Relaxed crystal structures

AgCdAlTe3 (Cc), relaxed in r2SCAN:
{"group": "Cc", "cell": {"a": 7.71, "b": 13.668, "c": 7.681, "beta": 107.31}, "sites": [["Ag", "4a", 0, 0.0856, 0], ["Al", "4a", 0.0188, 0.42, 0.0117], ["Cd", "4a", -0.0006, 0.7475, -0.0012], ["Te", "4a", 0.3856, 0.0733, 0.1458], ["Te", "4a", 0.3697, 0.4174, 0.1209], ["Te", "4a", 0.385, 0.7614, 0.1144]]}
